Relaxed structures: Pm-3n V3Sb(110) on Pm-3m HfIr3(110)

2 cells of V3Sb(110) on 3 of HfIr3(110), with [1-10] along [1-11]; the film is strained by −1.8% and −1.8% in the plane and +1.5% along its normal. The learned potential PET-MAD placed the film on the substrate, for up to three pairs of terminations. DFT then relaxed up to 6 Å on each side of the interface, with the rest of the substrate held and the rest of the film rigid, and the same atoms of each slab alone.

The interface (15 Hf, 45 Ir, 16 Sb and 48 V atoms), relaxed in r2SCAN+rVV10:
124
Lattice="3.926 5.5522 0 -7.852 5.5522 0 0 0 40.32" pbc="T T F"
Hf -3.926 2.776 6.811
Hf 0 2.776 6.811
Ir -3.925 5.548 6.828
Ir 0.001 5.548 6.828
Hf -3.926 8.328 6.811
Ir -3.925 11.1 6.828
Ir -5.888 4.165 8.045
Ir -1.962 4.165 8.045
Ir 1.964 4.165 8.045
Ir -5.888 6.935 8.048
Ir -1.962 6.935 8.048
Ir 1.964 6.935 8.048
Ir -3.924 2.775 9.456
Ir 0.002 2.775 9.456
Hf -3.929 5.552 9.511
Hf -0.002 5.552 9.511
Hf 3.924 5.552 9.511
Ir -3.924 8.327 9.456
Ir -1.963 1.394 10.871
Ir -1.963 4.156 10.872
Ir 1.963 4.156 10.872
Ir -5.889 6.946 10.871
Ir -1.963 6.946 10.871
Ir -1.963 9.708 10.872
Ir 0 0 12.266
Hf -3.926 2.776 12.266
Hf 0 2.776 12.266
Ir -3.926 5.552 12.266
Ir 0 5.552 12.266
Hf -3.926 8.328 12.266
Ir -1.963 1.388 13.654
Ir -5.889 4.164 13.654
Ir -1.963 4.164 13.654
Ir 1.963 4.164 13.654
Ir -5.889 6.94 13.654
Ir -1.963 6.94 13.654
Hf 0.001 0.002 15.048
Ir 0.005 2.78 15.047
Hf -3.921 5.553 15.024
Hf -0.005 5.554 15.021
Ir -3.932 8.329 15.047
Ir -3.927 2.78 15.064
Ir -5.876 4.16 16.422
Ir -1.976 4.168 16.446
Ir -1.95 6.935 16.439
Ir 1.948 6.946 16.424
Ir 1.961 4.186 16.458
Ir -5.882 6.925 16.45
Hf 0.003 2.781 17.698
Hf -3.92 8.335 17.7
Ir -3.88 5.557 17.869
Ir -0.036 5.565 17.86
Ir 3.912 5.556 17.936
Hf -0.008 8.327 17.857
Ir -5.918 4.257 19.192
Ir 1.969 6.896 19.215
Ir -5.866 6.872 19.318
Ir -1.91 4.174 19.358
Ir 1.963 4.235 19.36
Ir -2.04 6.937 19.434
V -3.895 5.378 20.36
V -0.067 5.587 20.35
V 0.195 2.695 20.493
V -4.199 8.29 20.491
V -3.853 11.027 20.654
V -3.688 2.683 21.166
V 2.043 6.801 21.522
V -1.843 9.351 21.47
V -1.369 4.011 22.024
V -2.452 6.855 22.001
V 1.483 4.064 22.071
V -5.31 6.813 22.071
Sb -3.806 4.741 23.041
Sb 0.118 1.932 23.09
Sb -0.03 6.128 23.05
Sb -3.926 8.946 23.079
V -2.38 2.636 23.961
V -6.262 5.41 23.966
V 2.439 5.44 23.983
V -1.44 8.216 23.952
V 0.053 4.051 24.813
V -1.909 5.419 24.837
V -3.882 6.814 24.801
V -5.83 8.2 24.831
V -4.364 4.041 25.64
V 0.549 6.812 25.646
V -0.438 1.261 25.665
V -3.378 9.593 25.659
Sb -1.909 3.344 26.573
Sb 2.017 4.731 26.572
Sb -5.835 6.12 26.573
Sb -1.909 7.507 26.572
V 0.54 2.642 27.475
V -3.386 5.418 27.475
V -0.431 5.433 27.473
V -4.357 8.209 27.473
V 2.016 6.814 28.329
V 0.054 8.201 28.329
V -1.91 9.59 28.329
V -3.872 10.977 28.329
V -1.42 4.035 29.182
V 1.527 4.041 29.182
V -5.346 6.811 29.182
V -2.399 6.817 29.182
Sb 0.052 1.953 30.058
Sb -3.874 4.729 30.058
Sb 0.055 6.122 30.059
Sb -3.871 8.898 30.059
V -2.42 2.624 31.008
V -6.346 5.4 31.008
V 2.525 5.453 31.009
V -1.401 8.229 31.009
V 0.055 4.037 31.778
V -1.91 5.425 31.78
V -3.871 6.813 31.778
V -5.836 8.201 31.78
V -0.4 1.311 32.658
V -4.327 4.087 32.658
V 0.508 6.766 32.66
V -3.418 9.542 32.66
Sb -1.895 3.358 33.611
Sb 2.004 4.714 33.609
Sb -5.821 6.134 33.611
Sb -1.922 7.49 33.609

The strained slab of Pm-3n V3Sb(110) alone (16 Sb and 48 V atoms), relaxed in r2SCAN+rVV10:
64
Lattice="3.926 5.5522 0 -7.852 5.5522 0 0 0 26.88" pbc="T T F"
V 0.522 2.391 6.891
V -3.405 5.167 6.891
V -0.316 5.351 6.89
V -4.242 8.127 6.89
V 2.066 6.648 7.748
V 0.1 8.035 7.749
V -1.86 9.424 7.748
V -3.826 10.811 7.749
V -1.359 3.888 8.227
V 1.565 3.854 8.227
V -2.361 6.63 8.227
V -5.285 6.664 8.227
Sb 0.13 1.83 9.448
Sb -3.796 4.606 9.448
Sb 0.075 5.912 9.448
Sb -3.851 8.688 9.448
V -2.362 2.47 10.299
V -6.288 5.246 10.299
V 2.567 5.272 10.299
V -1.359 8.048 10.299
V 0.102 3.871 11.193
V -1.86 5.259 11.193
V -3.824 6.647 11.193
V -5.786 8.035 11.193
V -0.401 1.077 12.004
V -4.327 3.853 12.004
V 0.606 6.665 12.004
V -3.32 9.441 12.004
Sb -1.86 3.177 12.918
Sb 2.066 4.564 12.917
Sb -5.786 5.953 12.918
Sb -1.86 7.34 12.917
V 0.589 2.476 13.82
V -3.337 5.252 13.82
V -0.383 5.267 13.818
V -4.309 8.043 13.818
V 2.065 6.648 14.674
V 0.102 8.035 14.674
V -1.861 9.424 14.674
V -3.824 10.811 14.674
V -1.372 3.869 15.527
V 1.576 3.874 15.527
V -5.298 6.645 15.527
V -2.35 6.65 15.527
Sb 0.1 1.786 16.403
Sb -3.826 4.562 16.403
Sb 0.103 5.955 16.404
Sb -3.823 8.731 16.404
V -2.372 2.458 17.353
V -6.298 5.234 17.353
V 2.574 5.287 17.354
V -1.352 8.063 17.354
V 0.103 3.87 18.123
V -1.862 5.258 18.125
V -3.823 6.646 18.123
V -5.788 8.034 18.125
V -0.352 1.144 19.003
V -4.278 3.921 19.003
V 0.556 6.599 19.005
V -3.37 9.376 19.005
Sb -1.847 3.192 19.956
Sb 2.053 4.547 19.954
Sb -5.773 5.968 19.956
Sb -1.873 7.323 19.954

The interface (15 Hf, 45 Ir, 16 Sb and 48 V atoms), relaxed in r2SCAN+rVV10:
124
Lattice="3.926 5.5522 0 -7.852 5.5522 0 0 0 40.32" pbc="T T F"
Ir -1.963 1.401 6.768
Ir -1.96 4.157 6.767
Ir 1.966 4.157 6.767
Ir -5.889 6.953 6.768
Ir -1.963 6.953 6.768
Ir -1.96 9.709 6.767
Hf 0 0.004 8.026
Ir -3.923 2.779 7.966
Ir 0.003 2.779 7.966
Hf -3.926 5.556 8.026
Hf 0 5.557 8.026
Ir -3.923 8.332 7.966
Ir -5.89 4.173 9.413
Ir -1.964 4.173 9.413
Ir 1.962 4.173 9.413
Ir -5.888 6.932 9.412
Ir -1.962 6.932 9.412
Ir 1.964 6.932 9.412
Hf -3.928 2.778 10.795
Hf -0.002 2.778 10.795
Ir -7.85 5.553 10.805
Ir -3.924 5.553 10.805
Ir 0.002 5.553 10.805
Hf -3.928 8.33 10.795
Ir -1.963 1.388 12.187
Ir -5.889 4.164 12.187
Ir -1.963 4.164 12.187
Ir 1.963 4.164 12.187
Ir -5.889 6.94 12.187
Ir -1.963 6.94 12.187
Hf 0 0 13.575
Ir -3.926 2.776 13.575
Ir 0 2.776 13.575
Hf -3.926 5.552 13.575
Hf 0 5.552 13.575
Ir -3.926 8.328 13.575
Ir -1.959 9.709 14.949
Ir -1.965 4.16 14.971
Ir 1.972 4.165 14.954
Ir -5.889 6.943 14.966
Ir -1.956 6.947 14.952
Ir 1.956 6.936 14.953
Hf -0.009 2.777 16.308
Ir -3.918 5.553 16.326
Ir 0 5.552 16.338
Hf -3.916 2.775 16.38
Ir 3.924 5.55 16.352
Hf -3.923 8.327 16.366
Ir -1.96 4.127 17.824
Ir 1.987 4.179 17.803
Ir 1.943 6.926 17.809
Ir -5.908 6.986 17.758
Ir -1.928 6.968 17.788
Ir -1.982 9.71 17.775
Hf -3.944 5.599 18.927
Hf -0.033 5.493 19.002
Hf 0.041 0.071 19.065
Ir -0.007 2.772 19.157
Ir -3.903 8.34 19.342
Ir -3.885 2.874 19.461
V 2.025 3.861 20.418
V -1.999 9.492 20.397
V -1.912 6.752 20.537
V 1.767 6.906 20.481
V -1.882 3.974 21.055
V -5.74 6.669 21.153
V 0.047 2.398 21.433
V -3.882 5.113 21.531
V 3.422 5.299 21.968
V -3.388 7.981 22.004
V 0.548 5.309 22.052
V -0.471 7.997 22.087
Sb -1.958 1.82 23.106
Sb 2.042 3.193 23.05
Sb -5.96 4.545 23.056
Sb -1.896 5.933 23.103
V 0.513 1.102 23.948
V -3.457 3.882 23.96
V -0.418 3.871 23.959
V -4.389 6.618 23.96
V 1.994 5.253 24.823
V 0.04 6.634 24.828
V -1.932 8.034 24.822
V -3.901 9.405 24.842
V 1.504 2.47 25.639
V -5.356 5.248 25.644
V -1.424 2.478 25.669
V -2.423 5.241 25.674
Sb 0.037 0.388 26.573
Sb -3.889 3.164 26.573
Sb 0.037 4.552 26.573
Sb -3.889 7.328 26.573
V 2.486 3.851 27.476
V -1.44 6.627 27.476
V 1.514 6.642 27.474
V -2.412 9.418 27.474
V 0.036 2.471 28.33
V -1.927 3.858 28.33
V -3.89 5.247 28.33
V -5.853 6.634 28.33
V 0.525 5.244 29.183
V 3.473 5.25 29.183
V -3.401 8.02 29.183
V -0.453 8.026 29.183
Sb -1.926 1.778 30.06
Sb 1.997 3.162 30.059
Sb -5.852 4.554 30.06
Sb -1.929 5.938 30.059
V 0.545 1.11 31.01
V -0.474 3.833 31.008
V -3.381 3.886 31.01
V -4.4 6.609 31.008
V 2 5.245 31.779
V 0.035 6.633 31.78
V -1.926 8.022 31.779
V -3.891 9.409 31.78
V -1.472 2.423 32.66
V 1.545 2.52 32.659
V -5.398 5.199 32.66
V -2.381 5.296 32.659
Sb 0.024 0.37 33.61
Sb -3.902 3.146 33.61
Sb 0.05 4.567 33.611
Sb -3.876 7.343 33.611
